Relaxed crystal structures

Na2BiNbO6 (P21/c), relaxed in r2SCAN:
{"group": "P2_1/n", "cell": {"a": 5.517, "b": 5.626, "c": 7.884, "beta": 89.96}, "sites": [["Nb", "2a", 0, 0, 0], ["Bi", "2d", 0, 0, 0.5], ["Na", "4e", 0.5088, 0.9606, 0.2494], ["O", "4e", 0.0901, 0.0248, 0.2429], ["O", "4e", 0.7093, 0.1975, 0.045], ["O", "4e", 0.1952, 0.2879, 0.952]]}

TlSr2NbO6 (P21/c), relaxed in PBEsol:
{"group": "P2_1/n", "cell": {"a": 5.749, "b": 5.882, "c": 8.178, "beta": 89.96}, "sites": [["Nb", "2a", 0, 0, 0], ["Tl", "2d", 0, 0, 0.5], ["Sr", "4e", 0.5107, 0.9543, 0.2485], ["O", "4e", 0.0887, 0.0303, 0.2336], ["O", "4e", 0.7218, 0.1908, 0.043], ["O", "4e", 0.1875, 0.276, 0.9493]]}

TlCa2NbO6 (P21/c), relaxed in PBEsol:
{"group": "P2_1/n", "cell": {"a": 5.535, "b": 5.805, "c": 7.998, "beta": 90.46}, "sites": [["Nb", "2a", 0, 0, 0], ["Tl", "2d", 0, 0, 0.5], ["Ca", "4e", 0.5166, 0.9409, 0.244], ["O", "4e", 0.1195, 0.0548, 0.2323], ["O", "4e", 0.7071, 0.1799, 0.0534], ["O", "4e", 0.1738, 0.2833, 0.9281]]}

NbSbO5 (Cc), relaxed in PBEsol:
{"group": "Cc", "cell": {"a": 12.955, "b": 4.822, "c": 5.451, "beta": 103.62}, "sites": [["Nb", "4a", 0.14, 0.2406, 0.25], ["Sb", "4a", 0.8617, 0.2574, 0.2072], ["O", "4a", 0.0068, 0.1008, 0.2449], ["O", "4a", 0.1191, 0.4398, 0.9588], ["O", "4a", 0.9066, 0.4215, 0.5375], ["O", "4a", 0.3043, 0.4227, 0.3652], ["O", "4a", 0.7112, 0.4227, 0.1166]]}

CsNbTeO6 (Ima2), relaxed in r2SCAN:
{"group": "Ima2", "cell": {"a": 7.235, "b": 10.319, "c": 7.418}, "sites": [["Te", "4a", 0, 0, 0], ["Nb", "4b", 0.25, 0.2439, 0.2675], ["Cs", "4b", 0.25, 0.6229, 0.0079], ["O", "4b", 0.25, 0.9301, 0.0004], ["O", "4b", 0.25, 0.3148, 1.0025], ["O", "8c", 0.0562, 0.122, 0.1849], ["O", "8c", 0.0564, 0.123, 0.8172]]}

CsNbTeO6 (P4122), relaxed in r2SCAN:
{"group": "P4_122", "cell": {"a": 7.314, "c": 10.336}, "sites": [["Te", "4a", 0, 0.2471, 0], ["Nb", "4b", 0.5, 0.2496, 0], ["Cs", "4c", 0.253, 0.253, 0.375], ["O", "4c", 0.9487, 0.9487, 0.375], ["O", "4c", 0.5642, 0.5642, 0.375], ["O", "8d", 0.756, 0.2401, 0.9359], ["O", "8d", 0.9439, 0.4322, 0.1224]]}
